Relaxed structures from a DFT study of the reaction Ge2H5* → GeH2* + GeH3* (decomposition of an adsorbed fragment; the group's GeH3 moves to a surface Si atom that is bonded to its site, and its Ge atom bonds to a surface Si atom that is bonded to its site) at neighbouring atoms of two dimers in one row (Si-Ge2H5 and Si-H) on otherwise clean Si(001)-2×1

They can include metastable forms and reference structures, such as a clean host or a free molecule. Learned potentials proposed many of the starting structures, and made any amorphous part.

A slab (Ge2H38Si112), relaxed in r2SCAN+rVV10 with the first 64 atoms held:
152
Lattice="15.3748 0 0 0 15.3748 0 0 0 27.5" pbc="T T F"
H 1.922 0.789 6
H 5.766 0.789 6
H 9.609 0.789 6
H 13.453 0.789 6
H 1.922 3.055 6
H 5.766 3.055 6
H 9.609 3.055 6
H 13.453 3.055 6
H 1.922 4.633 6
H 5.766 4.633 6
H 9.609 4.633 6
H 13.453 4.633 6
H 1.922 6.899 6
H 5.766 6.899 6
H 9.609 6.899 6
H 13.453 6.899 6
H 1.922 8.476 6
H 5.766 8.476 6
H 9.609 8.476 6
H 13.453 8.476 6
H 1.922 10.742 6
H 5.766 10.742 6
H 9.609 10.742 6
H 13.453 10.742 6
H 1.922 12.32 6
H 5.766 12.32 6
H 9.609 12.32 6
H 13.453 12.32 6
H 1.922 14.586 6
H 5.766 14.586 6
H 9.609 14.586 6
H 13.453 14.586 6
Si 1.922 1.922 6.968
Si 5.766 1.922 6.968
Si 9.609 1.922 6.968
Si 13.453 1.922 6.968
Si 1.922 5.766 6.968
Si 5.766 5.766 6.968
Si 9.609 5.766 6.968
Si 13.453 5.766 6.968
Si 1.922 9.609 6.968
Si 5.766 9.609 6.968
Si 9.609 9.609 6.968
Si 13.453 9.609 6.968
Si 1.922 13.453 6.968
Si 5.766 13.453 6.968
Si 9.609 13.453 6.968
Si 13.453 13.453 6.968
Si 0 1.922 8.327
Si 3.844 1.922 8.327
Si 7.687 1.922 8.327
Si 11.531 1.922 8.327
Si 0 5.766 8.327
Si 3.844 5.766 8.327
Si 7.687 5.766 8.327
Si 11.531 5.766 8.327
Si 0 9.609 8.327
Si 3.844 9.609 8.327
Si 7.687 9.609 8.327
Si 11.531 9.609 8.327
Si 0 13.453 8.327
Si 3.844 13.453 8.327
Si 7.687 13.453 8.327
Si 11.531 13.453 8.327
Si 3.872 0.003 9.698
Si 7.635 0.002 9.701
Si 11.525 0.006 9.705
Si 15.309 0.001 9.682
Si 3.892 3.835 9.666
Si 7.652 3.839 9.664
Si 11.604 3.832 9.661
Si 15.364 3.841 9.678
Si 3.86 7.694 9.675
Si 7.632 7.694 9.677
Si 11.57 7.704 9.667
Si 15.325 7.694 9.674
Si 3.91 11.531 9.685
Si 7.682 11.518 9.71
Si 11.569 11.519 9.709
Si 15.354 11.532 9.689
Si 1.89 -0.001 10.939
Si 1.952 3.842 10.941
Si 9.636 3.782 10.878
Si 1.899 7.69 10.939
Si 9.608 7.727 10.909
Si 1.952 11.537 10.94
Si 9.568 -0.001 11.009
Si 9.631 11.484 11.028
Si 13.419 0.002 11.139
Si 5.767 3.817 11.109
Si 13.487 3.838 11.12
Si 5.735 7.712 11.121
Si 13.444 7.713 11.122
Si 13.473 11.544 11.147
Si 5.752 0.006 11.17
Si 5.792 11.537 11.154
Si 9.673 5.745 12.066
Si 1.913 1.92 12.268
Si 9.543 1.955 12.327
Si 1.937 5.767 12.265
Si 1.918 9.612 12.262
Si 9.577 13.435 12.314
Si 1.917 13.456 12.274
Si 9.565 9.522 12.404
Si 13.452 1.929 12.542
Si 5.725 5.758 12.45
Si 13.51 5.778 12.488
Si 5.774 1.94 12.585
Si 5.757 9.612 12.567
Si 13.46 9.622 12.555
Si 5.779 13.454 12.577
Si 13.435 13.465 12.56
Si 7.843 5.757 13.451
Si 11.447 5.758 13.621
Si 0.099 1.816 13.807
Si 3.727 2.033 13.802
Si 11.413 2.008 13.778
Si 3.756 5.66 13.799
Si 0.122 5.879 13.796
Si 0.113 9.508 13.802
Si 3.726 9.728 13.801
Si 3.737 13.351 13.806
Si 11.407 13.376 13.82
Si 7.803 13.481 13.841
Si 0.095 13.567 13.805
Si 7.776 1.947 13.915
Si 7.731 9.594 13.911
Si 11.475 9.785 13.887
Si 2.847 0.003 14.541
Si 0.99 3.845 14.535
Si 2.861 7.69 14.528
Si 10.652 7.741 14.518
Si 0.984 11.542 14.541
Si 10.493 0.011 14.557
Si 8.331 7.513 14.938
Si 10.781 3.949 14.971
Si 8.382 4.047 14.963
Si 8.42 11.544 15.063
Si 8.286 0.011 15.194
Si 0.62 0.003 15.266
Si 3.215 3.849 15.259
Si 0.636 7.689 15.26
Si 3.206 11.539 15.264
Si 10.851 11.58 15.268
H 7.816 11.56 16.429
Ge 7.733 5.776 16.589
H 6.199 5.819 16.674
Ge 11.841 4.052 17.104
H 12.87 5.183 17.104
H 12.565 2.739 17.39
H 8.298 5.818 18.016
H 10.835 4.312 18.22

A slab (Ge2H38Si112), relaxed in r2SCAN+rVV10 with the first 64 atoms held:
152
Lattice="15.3748 0 0 0 15.3748 0 0 0 27.5" pbc="T T F"
H 1.922 0.789 6
H 5.766 0.789 6
H 9.609 0.789 6
H 13.453 0.789 6
H 1.922 3.055 6
H 5.766 3.055 6
H 9.609 3.055 6
H 13.453 3.055 6
H 1.922 4.633 6
H 5.766 4.633 6
H 9.609 4.633 6
H 13.453 4.633 6
H 1.922 6.899 6
H 5.766 6.899 6
H 9.609 6.899 6
H 13.453 6.899 6
H 1.922 8.476 6
H 5.766 8.476 6
H 9.609 8.476 6
H 13.453 8.476 6
H 1.922 10.742 6
H 5.766 10.742 6
H 9.609 10.742 6
H 13.453 10.742 6
H 1.922 12.32 6
H 5.766 12.32 6
H 9.609 12.32 6
H 13.453 12.32 6
H 1.922 14.586 6
H 5.766 14.586 6
H 9.609 14.586 6
H 13.453 14.586 6
Si 1.922 1.922 6.968
Si 5.766 1.922 6.968
Si 9.609 1.922 6.968
Si 13.453 1.922 6.968
Si 1.922 5.766 6.968
Si 5.766 5.766 6.968
Si 9.609 5.766 6.968
Si 13.453 5.766 6.968
Si 1.922 9.609 6.968
Si 5.766 9.609 6.968
Si 9.609 9.609 6.968
Si 13.453 9.609 6.968
Si 1.922 13.453 6.968
Si 5.766 13.453 6.968
Si 9.609 13.453 6.968
Si 13.453 13.453 6.968
Si 0 1.922 8.327
Si 3.844 1.922 8.327
Si 7.687 1.922 8.327
Si 11.531 1.922 8.327
Si 0 5.766 8.327
Si 3.844 5.766 8.327
Si 7.687 5.766 8.327
Si 11.531 5.766 8.327
Si 0 9.609 8.327
Si 3.844 9.609 8.327
Si 7.687 9.609 8.327
Si 11.531 9.609 8.327
Si 0 13.453 8.327
Si 3.844 13.453 8.327
Si 7.687 13.453 8.327
Si 11.531 13.453 8.327
Si 3.87 0.001 9.685
Si 15.323 0.003 9.677
Si 3.894 3.844 9.676
Si 7.657 3.844 9.675
Si 11.577 3.842 9.689
Si 15.346 3.842 9.69
Si 3.873 7.686 9.69
Si 7.649 7.691 9.698
Si 11.549 7.69 9.69
Si 15.323 7.684 9.674
Si 3.89 11.531 9.671
Si 7.652 11.532 9.673
Si 11.578 11.533 9.682
Si 15.35 11.534 9.681
Si 7.659 15.369 9.703
Si 11.56 15.371 9.689
Si 1.9 0.007 10.94
Si 1.946 3.845 10.941
Si 9.608 3.847 10.937
Si 1.899 7.682 10.939
Si 1.942 11.531 10.937
Si 9.611 11.524 10.932
Si 9.622 0.002 10.992
Si 9.604 7.671 10.985
Si 5.754 0.011 11.137
Si 13.444 0.024 11.133
Si 5.776 3.847 11.123
Si 13.467 3.839 11.148
Si 5.754 7.675 11.149
Si 13.441 7.667 11.122
Si 5.77 11.529 11.119
Si 13.469 11.542 11.133
Si 1.921 1.925 12.274
Si 9.658 1.943 12.285
Si 9.623 5.74 12.293
Si 1.921 5.764 12.274
Si 1.923 9.608 12.258
Si 9.585 9.63 12.273
Si 9.607 13.413 12.295
Si 1.921 13.455 12.258
Si 5.762 1.935 12.541
Si 5.741 9.616 12.532
Si 13.497 9.602 12.501
Si 5.729 13.452 12.52
Si 13.484 13.473 12.528
Si 13.425 1.925 12.572
Si 5.774 5.746 12.557
Si 13.433 5.761 12.551
Si 11.477 9.57 13.73
Si 0.095 1.817 13.796
Si 3.742 2.042 13.808
Si 7.805 2.012 13.762
Si 11.404 2.017 13.839
Si 11.41 5.62 13.797
Si 3.743 5.65 13.806
Si 7.817 5.696 13.788
Si 0.092 5.872 13.793
Si 0.116 9.494 13.799
Si 7.768 9.619 13.771
Si 3.728 9.716 13.797
Si 3.724 13.346 13.798
Si 7.74 13.428 13.777
Si 0.117 13.571 13.802
Si 11.481 13.582 13.809
Si 2.86 0.011 14.533
Si 8.704 0.026 14.535
Si 0.975 3.845 14.53
Si 2.855 7.679 14.532
Si 0.984 11.532 14.529
Si 10.722 11.564 14.603
Si 10.822 7.638 14.865
Si 8.392 7.672 14.9
Si 8.37 11.53 14.994
Si 10.921 0.071 15.135
Si 8.564 3.843 15.054
Si 0.638 0.011 15.259
Si 3.196 3.847 15.266
Si 10.975 3.843 15.302
Si 0.63 7.679 15.258
Si 3.207 11.53 15.257
H 8.014 11.538 16.44
H 5.883 3.586 16.846
Ge 9.643 7.79 16.92
Ge 7.39 3.663 17.111
H 9.657 9.149 17.615
H 7.815 2.38 17.826
H 9.646 6.618 17.889
H 7.653 4.844 18.043

A slab (Ge2H38Si112), relaxed in r2SCAN+rVV10 with the first 64 atoms held:
152
Lattice="15.3748 0 0 0 15.3748 0 0 0 27.5" pbc="T T F"
H 1.922 0.789 6
H 5.766 0.789 6
H 9.609 0.789 6
H 13.453 0.789 6
H 1.922 3.055 6
H 5.766 3.055 6
H 9.609 3.055 6
H 13.453 3.055 6
H 1.922 4.633 6
H 5.766 4.633 6
H 9.609 4.633 6
H 13.453 4.633 6
H 1.922 6.899 6
H 5.766 6.899 6
H 9.609 6.899 6
H 13.453 6.899 6
H 1.922 8.476 6
H 5.766 8.476 6
H 9.609 8.476 6
H 13.453 8.476 6
H 1.922 10.742 6
H 5.766 10.742 6
H 9.609 10.742 6
H 13.453 10.742 6
H 1.922 12.32 6
H 5.766 12.32 6
H 9.609 12.32 6
H 13.453 12.32 6
H 1.922 14.586 6
H 5.766 14.586 6
H 9.609 14.586 6
H 13.453 14.586 6
Si 1.922 1.922 6.968
Si 5.766 1.922 6.968
Si 9.609 1.922 6.968
Si 13.453 1.922 6.968
Si 1.922 5.766 6.968
Si 5.766 5.766 6.968
Si 9.609 5.766 6.968
Si 13.453 5.766 6.968
Si 1.922 9.609 6.968
Si 5.766 9.609 6.968
Si 9.609 9.609 6.968
Si 13.453 9.609 6.968
Si 1.922 13.453 6.968
Si 5.766 13.453 6.968
Si 9.609 13.453 6.968
Si 13.453 13.453 6.968
Si 0 1.922 8.327
Si 3.844 1.922 8.327
Si 7.687 1.922 8.327
Si 11.531 1.922 8.327
Si 0 5.766 8.327
Si 3.844 5.766 8.327
Si 7.687 5.766 8.327
Si 11.531 5.766 8.327
Si 0 9.609 8.327
Si 3.844 9.609 8.327
Si 7.687 9.609 8.327
Si 11.531 9.609 8.327
Si 0 13.453 8.327
Si 3.844 13.453 8.327
Si 7.687 13.453 8.327
Si 11.531 13.453 8.327
Si 3.872 0.003 9.697
Si 7.635 0.003 9.701
Si 11.525 0.007 9.706
Si 15.309 0.001 9.682
Si 3.893 3.835 9.666
Si 7.653 3.839 9.665
Si 11.604 3.832 9.662
Si 15.365 3.841 9.678
Si 3.86 7.694 9.675
Si 7.632 7.694 9.677
Si 11.57 7.704 9.667
Si 15.325 7.694 9.674
Si 3.91 11.531 9.685
Si 7.681 11.518 9.71
Si 11.569 11.519 9.709
Si 15.353 11.532 9.689
Si 1.89 -0.001 10.939
Si 1.952 3.842 10.941
Si 9.637 3.783 10.88
Si 1.899 7.69 10.939
Si 9.608 7.729 10.909
Si 1.952 11.537 10.94
Si 9.569 0 11.01
Si 9.63 11.485 11.028
Si 13.419 0.001 11.139
Si 5.767 3.817 11.109
Si 13.487 3.837 11.12
Si 5.734 7.712 11.12
Si 13.444 7.713 11.121
Si 13.472 11.544 11.147
Si 5.752 0.005 11.17
Si 5.792 11.537 11.155
Si 9.672 5.748 12.067
Si 1.913 1.921 12.268
Si 9.543 1.955 12.329
Si 1.937 5.767 12.264
Si 1.917 9.613 12.263
Si 9.576 13.435 12.315
Si 1.917 13.456 12.274
Si 5.724 5.758 12.45
Si 9.564 9.524 12.403
Si 13.453 1.929 12.543
Si 13.512 5.777 12.486
Si 5.773 1.939 12.585
Si 5.757 9.612 12.568
Si 13.46 9.621 12.555
Si 5.779 13.454 12.577
Si 13.435 13.465 12.561
Si 7.841 5.759 13.452
Si 11.449 5.756 13.62
Si 0.1 1.816 13.807
Si 3.727 2.033 13.802
Si 11.416 2.003 13.782
Si 3.755 5.66 13.799
Si 0.123 5.877 13.794
Si 0.112 9.507 13.803
Si 3.725 9.727 13.801
Si 3.736 13.351 13.806
Si 11.407 13.371 13.82
Si 7.801 13.481 13.841
Si 0.095 13.567 13.805
Si 7.774 1.945 13.916
Si 7.731 9.593 13.912
Si 11.473 9.779 13.885
Si 2.847 0.003 14.542
Si 0.99 3.844 14.535
Si 2.86 7.69 14.528
Si 10.653 7.735 14.522
Si 0.984 11.541 14.541
Si 10.491 0.006 14.556
Si 8.331 7.512 14.941
Si 10.772 3.947 14.964
Si 8.376 4.046 14.961
Si 8.42 11.544 15.063
Si 8.284 0.009 15.196
Si 0.62 0.003 15.267
Si 3.216 3.849 15.26
Si 0.635 7.688 15.26
Si 3.206 11.539 15.264
Si 10.851 11.575 15.268
H 7.816 11.561 16.429
Ge 7.737 5.774 16.592
H 6.203 5.817 16.687
H 13.33 4.036 16.895
Ge 11.814 4.108 17.089
H 11.475 5.45 17.736
H 11.383 2.98 18.02
H 8.31 5.808 18.016

A slab (Ge2H38Si112), relaxed in r2SCAN+rVV10 with the first 64 atoms held:
152
Lattice="15.3748 0 0 0 15.3748 0 0 0 27.5" pbc="T T F"
H 1.922 0.789 6
H 5.766 0.789 6
H 9.609 0.789 6
H 13.453 0.789 6
H 1.922 3.055 6
H 5.766 3.055 6
H 9.609 3.055 6
H 13.453 3.055 6
H 1.922 4.633 6
H 5.766 4.633 6
H 9.609 4.633 6
H 13.453 4.633 6
H 1.922 6.899 6
H 5.766 6.899 6
H 9.609 6.899 6
H 13.453 6.899 6
H 1.922 8.476 6
H 5.766 8.476 6
H 9.609 8.476 6
H 13.453 8.476 6
H 1.922 10.742 6
H 5.766 10.742 6
H 9.609 10.742 6
H 13.453 10.742 6
H 1.922 12.32 6
H 5.766 12.32 6
H 9.609 12.32 6
H 13.453 12.32 6
H 1.922 14.586 6
H 5.766 14.586 6
H 9.609 14.586 6
H 13.453 14.586 6
Si 1.922 1.922 6.968
Si 5.766 1.922 6.968
Si 9.609 1.922 6.968
Si 13.453 1.922 6.968
Si 1.922 5.766 6.968
Si 5.766 5.766 6.968
Si 9.609 5.766 6.968
Si 13.453 5.766 6.968
Si 1.922 9.609 6.968
Si 5.766 9.609 6.968
Si 9.609 9.609 6.968
Si 13.453 9.609 6.968
Si 1.922 13.453 6.968
Si 5.766 13.453 6.968
Si 9.609 13.453 6.968
Si 13.453 13.453 6.968
Si 0 1.922 8.327
Si 3.844 1.922 8.327
Si 7.687 1.922 8.327
Si 11.531 1.922 8.327
Si 0 5.766 8.327
Si 3.844 5.766 8.327
Si 7.687 5.766 8.327
Si 11.531 5.766 8.327
Si 0 9.609 8.327
Si 3.844 9.609 8.327
Si 7.687 9.609 8.327
Si 11.531 9.609 8.327
Si 0 13.453 8.327
Si 3.844 13.453 8.327
Si 7.687 13.453 8.327
Si 11.531 13.453 8.327
Si 3.872 0.003 9.698
Si 7.635 0.002 9.7
Si 11.524 0.006 9.705
Si 15.309 0.001 9.682
Si 3.893 3.835 9.666
Si 7.653 3.839 9.664
Si 11.604 3.832 9.661
Si 15.364 3.841 9.678
Si 3.861 7.694 9.675
Si 7.634 7.694 9.677
Si 11.569 7.704 9.668
Si 15.325 7.694 9.674
Si 3.911 11.531 9.686
Si 7.682 11.519 9.709
Si 11.568 11.519 9.709
Si 15.353 11.532 9.689
Si 1.89 -0.001 10.94
Si 1.952 3.842 10.941
Si 9.636 3.783 10.878
Si 1.899 7.691 10.939
Si 9.609 7.728 10.911
Si 1.952 11.537 10.94
Si 9.63 11.482 11.027
Si 9.568 15.373 11.009
Si 13.419 0.001 11.139
Si 5.768 3.817 11.109
Si 13.487 3.838 11.12
Si 5.736 7.712 11.121
Si 13.443 7.713 11.123
Si 13.473 11.543 11.147
Si 5.752 0.005 11.17
Si 5.793 11.537 11.155
Si 9.675 5.746 12.067
Si 1.914 1.921 12.268
Si 9.542 1.955 12.325
Si 1.937 5.768 12.264
Si 1.919 9.613 12.263
Si 9.576 13.434 12.314
Si 1.916 13.456 12.274
Si 5.727 5.758 12.45
Si 9.568 9.523 12.406
Si 13.451 1.929 12.542
Si 13.509 5.778 12.488
Si 5.775 1.939 12.585
Si 5.76 9.612 12.569
Si 13.459 9.622 12.557
Si 5.781 13.453 12.578
Si 13.433 13.464 12.561
Si 7.844 5.758 13.452
Si 11.447 5.758 13.623
Si 0.099 1.816 13.806
Si 3.729 2.032 13.802
Si 11.412 2.007 13.778
Si 3.757 5.661 13.798
Si 0.122 5.878 13.795
Si 0.113 9.506 13.802
Si 3.728 9.727 13.8
Si 3.737 13.351 13.805
Si 11.405 13.37 13.82
Si 7.804 13.479 13.843
Si 0.093 13.565 13.806
Si 7.777 1.946 13.915
Si 7.735 9.594 13.913
Si 11.476 9.783 13.891
Si 2.847 0.003 14.541
Si 0.99 3.845 14.534
Si 2.861 7.69 14.527
Si 10.658 7.738 14.53
Si 0.985 11.54 14.541
Si 10.492 0.008 14.552
Si 8.334 7.513 14.939
Si 10.781 3.948 14.972
Si 8.382 4.047 14.962
Si 8.427 11.543 15.066
Si 8.287 0.01 15.195
Si 0.621 0.002 15.265
Si 3.216 3.85 15.257
Si 0.636 7.688 15.259
Si 3.207 11.539 15.263
Si 10.859 11.578 15.278
H 7.823 11.561 16.431
Ge 7.734 5.776 16.588
H 6.199 5.817 16.672
Ge 11.83 4.05 17.11
H 12.792 5.237 17.15
H 12.628 2.772 17.36
H 8.299 5.815 18.015
H 10.808 4.217 18.23

A slab (Ge2H38Si112), relaxed in r2SCAN+rVV10 with the first 64 atoms held:
152
Lattice="15.3748 0 0 0 15.3748 0 0 0 27.5" pbc="T T F"
H 1.922 0.789 6
H 5.766 0.789 6
H 9.609 0.789 6
H 13.453 0.789 6
H 1.922 3.055 6
H 5.766 3.055 6
H 9.609 3.055 6
H 13.453 3.055 6
H 1.922 4.633 6
H 5.766 4.633 6
H 9.609 4.633 6
H 13.453 4.633 6
H 1.922 6.899 6
H 5.766 6.899 6
H 9.609 6.899 6
H 13.453 6.899 6
H 1.922 8.476 6
H 5.766 8.476 6
H 9.609 8.476 6
H 13.453 8.476 6
H 1.922 10.742 6
H 5.766 10.742 6
H 9.609 10.742 6
H 13.453 10.742 6
H 1.922 12.32 6
H 5.766 12.32 6
H 9.609 12.32 6
H 13.453 12.32 6
H 1.922 14.586 6
H 5.766 14.586 6
H 9.609 14.586 6
H 13.453 14.586 6
Si 1.922 1.922 6.968
Si 5.766 1.922 6.968
Si 9.609 1.922 6.968
Si 13.453 1.922 6.968
Si 1.922 5.766 6.968
Si 5.766 5.766 6.968
Si 9.609 5.766 6.968
Si 13.453 5.766 6.968
Si 1.922 9.609 6.968
Si 5.766 9.609 6.968
Si 9.609 9.609 6.968
Si 13.453 9.609 6.968
Si 1.922 13.453 6.968
Si 5.766 13.453 6.968
Si 9.609 13.453 6.968
Si 13.453 13.453 6.968
Si 0 1.922 8.327
Si 3.844 1.922 8.327
Si 7.687 1.922 8.327
Si 11.531 1.922 8.327
Si 0 5.766 8.327
Si 3.844 5.766 8.327
Si 7.687 5.766 8.327
Si 11.531 5.766 8.327
Si 0 9.609 8.327
Si 3.844 9.609 8.327
Si 7.687 9.609 8.327
Si 11.531 9.609 8.327
Si 0 13.453 8.327
Si 3.844 13.453 8.327
Si 7.687 13.453 8.327
Si 11.531 13.453 8.327
Si 3.871 0 9.684
Si 7.641 -0.001 9.688
Si 11.542 -0.002 9.689
Si 15.322 0.001 9.675
Si 3.904 3.841 9.677
Si 7.67 3.84 9.686
Si 11.583 3.842 9.685
Si 15.358 3.843 9.686
Si 3.866 7.687 9.683
Si 7.643 7.688 9.693
Si 11.543 7.688 9.69
Si 15.318 7.687 9.676
Si 3.902 11.533 9.676
Si 7.667 11.535 9.684
Si 11.58 11.532 9.684
Si 15.357 11.533 9.683
Si 1.899 0.002 10.936
Si 1.953 3.843 10.941
Si 1.896 7.687 10.936
Si 1.951 11.533 10.939
Si 9.633 3.831 10.955
Si 9.595 7.684 10.983
Si 9.628 11.541 10.954
Si 9.592 15.372 10.977
Si 5.747 0.002 11.142
Si 13.435 0.006 11.122
Si 5.784 3.832 11.132
Si 13.475 3.843 11.134
Si 5.744 7.686 11.136
Si 13.434 7.684 11.127
Si 5.782 11.543 11.131
Si 13.475 11.535 11.129
Si 1.927 1.92 12.267
Si 9.581 1.922 12.302
Si 9.599 5.741 12.28
Si 1.92 5.767 12.266
Si 1.92 9.609 12.262
Si 9.59 9.633 12.278
Si 9.569 13.444 12.306
Si 1.927 13.456 12.263
Si 13.471 1.918 12.537
Si 5.752 5.755 12.53
Si 13.461 5.763 12.537
Si 5.747 9.618 12.527
Si 13.473 9.612 12.525
Si 13.483 13.464 12.525
Si 5.775 1.919 12.557
Si 5.769 13.458 12.552
Si 0.113 1.81 13.801
Si 7.799 1.843 13.806
Si 3.745 2.026 13.801
Si 11.451 1.978 13.792
Si 3.738 5.657 13.798
Si 7.78 5.713 13.764
Si 11.428 5.724 13.767
Si 0.104 5.876 13.799
Si 0.109 9.498 13.799
Si 7.769 9.641 13.766
Si 11.443 9.63 13.752
Si 3.733 9.718 13.795
Si 3.741 13.35 13.797
Si 11.466 13.445 13.78
Si 7.782 13.537 13.817
Si 0.117 13.568 13.801
Si 2.855 0.001 14.538
Si 0.984 3.845 14.531
Si 2.855 7.686 14.531
Si 0.987 11.531 14.53
Si 10.479 0.018 14.573
Si 8.38 7.679 14.882
Si 10.813 7.686 14.88
Si 10.718 11.544 14.852
Si 8.353 3.801 15.003
Si 10.748 3.846 14.979
Si 8.334 11.567 14.987
Si 8.245 0.005 15.238
Si 3.206 3.842 15.249
Si 0.629 0.002 15.269
Si 0.629 7.686 15.262
Si 3.209 11.534 15.25
H 7.878 11.53 16.406
Ge 9.595 7.731 16.92
H 6.072 2.992 17.112
Ge 7.378 3.781 17.176
H 7.057 5.203 17.632
H 9.613 9.043 17.697
H 9.622 6.499 17.815
H 8.302 3.137 18.204

A slab (Ge2H38Si112), relaxed in r2SCAN+rVV10 with the first 64 atoms held:
152
Lattice="15.3748 0 0 0 15.3748 0 0 0 27.5" pbc="T T F"
H 1.922 0.789 6
H 5.766 0.789 6
H 9.609 0.789 6
H 13.453 0.789 6
H 1.922 3.055 6
H 5.766 3.055 6
H 9.609 3.055 6
H 13.453 3.055 6
H 1.922 4.633 6
H 5.766 4.633 6
H 9.609 4.633 6
H 13.453 4.633 6
H 1.922 6.899 6
H 5.766 6.899 6
H 9.609 6.899 6
H 13.453 6.899 6
H 1.922 8.476 6
H 5.766 8.476 6
H 9.609 8.476 6
H 13.453 8.476 6
H 1.922 10.742 6
H 5.766 10.742 6
H 9.609 10.742 6
H 13.453 10.742 6
H 1.922 12.32 6
H 5.766 12.32 6
H 9.609 12.32 6
H 13.453 12.32 6
H 1.922 14.586 6
H 5.766 14.586 6
H 9.609 14.586 6
H 13.453 14.586 6
Si 1.922 1.922 6.968
Si 5.766 1.922 6.968
Si 9.609 1.922 6.968
Si 13.453 1.922 6.968
Si 1.922 5.766 6.968
Si 5.766 5.766 6.968
Si 9.609 5.766 6.968
Si 13.453 5.766 6.968
Si 1.922 9.609 6.968
Si 5.766 9.609 6.968
Si 9.609 9.609 6.968
Si 13.453 9.609 6.968
Si 1.922 13.453 6.968
Si 5.766 13.453 6.968
Si 9.609 13.453 6.968
Si 13.453 13.453 6.968
Si 0 1.922 8.327
Si 3.844 1.922 8.327
Si 7.687 1.922 8.327
Si 11.531 1.922 8.327
Si 0 5.766 8.327
Si 3.844 5.766 8.327
Si 7.687 5.766 8.327
Si 11.531 5.766 8.327
Si 0 9.609 8.327
Si 3.844 9.609 8.327
Si 7.687 9.609 8.327
Si 11.531 9.609 8.327
Si 0 13.453 8.327
Si 3.844 13.453 8.327
Si 7.687 13.453 8.327
Si 11.531 13.453 8.327
Si 3.869 0 9.685
Si 7.637 0 9.691
Si 11.545 -0.001 9.687
Si 15.32 0 9.676
Si 3.901 3.841 9.676
Si 7.664 3.842 9.679
Si 11.585 3.844 9.681
Si 15.356 3.843 9.685
Si 3.868 7.687 9.686
Si 7.647 7.688 9.697
Si 11.545 7.688 9.691
Si 15.317 7.687 9.679
Si 3.902 11.533 9.677
Si 7.664 11.533 9.681
Si 11.583 11.531 9.683
Si 15.356 11.532 9.685
Si 1.897 0.002 10.938
Si 1.951 3.844 10.941
Si 9.628 3.846 10.937
Si 1.896 7.688 10.938
Si 1.951 11.533 10.94
Si 9.627 11.53 10.942
Si 9.599 7.688 10.986
Si 9.592 15.371 10.969
Si 5.744 -0.001 11.145
Si 13.433 0.001 11.124
Si 5.782 3.834 11.13
Si 13.474 3.844 11.135
Si 5.748 7.688 11.141
Si 13.432 7.687 11.133
Si 5.783 11.54 11.132
Si 13.474 11.532 11.134
Si 1.924 1.922 12.267
Si 9.58 1.935 12.267
Si 9.603 5.744 12.281
Si 1.92 5.767 12.266
Si 1.921 9.61 12.264
Si 9.602 9.631 12.284
Si 9.573 13.438 12.28
Si 1.923 13.456 12.265
Si 13.468 1.916 12.535
Si 5.753 5.754 12.533
Si 13.46 5.763 12.541
Si 5.754 9.62 12.534
Si 13.464 9.612 12.539
Si 13.469 13.46 12.533
Si 5.771 1.921 12.552
Si 5.771 13.454 12.554
Si 0.11 1.81 13.802
Si 7.806 1.865 13.791
Si 3.742 2.028 13.802
Si 11.433 1.962 13.771
Si 3.736 5.655 13.799
Si 7.783 5.719 13.766
Si 11.425 5.732 13.775
Si 0.106 5.876 13.801
Si 0.108 9.498 13.8
Si 7.782 9.646 13.772
Si 11.43 9.642 13.77
Si 3.736 9.72 13.797
Si 3.74 13.347 13.799
Si 11.438 13.413 13.773
Si 7.797 13.51 13.811
Si 0.11 13.563 13.801
Si 2.854 0 14.536
Si 10.454 0 14.539
Si 0.985 3.844 14.532
Si 2.857 7.687 14.531
Si 0.987 11.53 14.533
Si 8.385 7.681 14.89
Si 10.81 7.689 14.891
Si 8.344 3.807 15.013
Si 10.742 3.841 14.976
Si 10.756 11.533 14.973
Si 8.359 11.56 15.009
Si 8.245 0.006 15.208
Si 0.628 -0.001 15.267
Si 3.207 3.842 15.256
Si 0.632 7.687 15.263
Si 3.211 11.533 15.256
H 7.846 11.535 16.409
Ge 9.598 7.698 16.932
H 6.096 2.939 17.135
Ge 7.383 3.759 17.19
H 7.037 5.172 17.653
H 9.619 6.44 17.793
H 9.603 8.983 17.752
H 8.333 3.129 18.203
